Relaxed crystal structures

Au2Ta4O11 (Cc), relaxed in r2SCAN:
{"group": "Cc", "cell": {"a": 11.11, "b": 6.055, "c": 13.076, "beta": 107.32}, "sites": [["Au", "4a", 0, 0.2564, 0], ["Au", "4a", 0.2185, 0.265, 0.4754], ["Ta", "4a", 0.1109, 0.4291, 0.7485], ["Ta", "4a", 0.2778, 0.0227, 0.2226], ["Ta", "4a", 0.3717, 0.233, 0.9944], ["Ta", "4a", 0.4314, 0.4761, 0.7497], ["O", "4a", 0.0205, 0.4203, 0.5771], ["O", "4a", 0.1053, 0.0796, 0.7373], ["O", "4a", 0.1975, 0.4181, 0.8984], ["O", "4a", 0.2171, 0.309, 0.2303], ["O", "4a", 0.2678, 0.0365, 0.065], ["O", "4a", 0.2648, 0.3128, 0.7105], ["O", "4a", 0.335, -0.0522, 0.3716], ["O", "4a", 0.3737, 0.5496, 0.5995], ["O", "4a", 0.4454, 0.1888, 0.2649], ["O", "4a", 0.4486, 0.4564, 0.9096], ["O", "4a", 0.4928, 0.1891, 0.7421]]}

Cu2Ta4O11 (C2/c), relaxed in r2SCAN:
{"group": "C2/c", "cell": {"a": 10.646, "b": 6.318, "c": 12.989, "beta": 107.15}, "sites": [["Cu", "4a", 0, 0, 0], ["Cu", "4c", 0.25, 0.25, 0], ["Ta", "4d", 0.25, 0.25, 0.5], ["Ta", "4e", 0, 0.3937, 0.25], ["Ta", "8f", 0.1838, 0.0735, 0.7522], ["O", "4e", 0, 0.9668, 0.25], ["O", "8f", 0.0839, 0.3383, 0.4015], ["O", "8f", 0.129, 0.3838, 0.7499], ["O", "8f", 0.1559, 0.1031, 0.5933], ["O", "8f", 0.1562, 0.2395, 0.2238], ["O", "8f", 0.2412, 0.0164, 0.9107]]}

Cu2Nb4O11 (Cc), relaxed in r2SCAN:
{"group": "Cc", "cell": {"a": 10.535, "b": 6.404, "c": 12.973, "beta": 105.44}, "sites": [["Cu", "4a", 0.0156, -0.011, 0.0129], ["Cu", "4a", 0, 0.5025, 0.5], ["Nb", "4a", 0.0125, 0.4204, 0.7487], ["Nb", "4a", 0.2035, 0.0526, 0.2701], ["Nb", "4a", 0.2478, 0.2644, 1.0127], ["Nb", "4a", 0.3344, 0.4456, 0.7645], ["O", "4a", -0.0663, 0.3621, 0.5991], ["O", "4a", 0.0185, -0.0251, 0.7642], ["O", "4a", 0.0915, 0.3717, 0.9132], ["O", "4a", 0.1496, 0.367, 0.2634], ["O", "4a", 0.1704, 0.0878, 0.1014], ["O", "4a", 0.1713, 0.2595, 0.7344], ["O", "4a", 0.2589, -0.0143, 0.4146], ["O", "4a", 0.283, 0.5124, 0.6097], ["O", "4a", 0.365, 0.238, 0.2849], ["O", "4a", 0.358, 0.4108, 0.9197], ["O", "4a", 0.3875, 0.137, 0.7559]]}
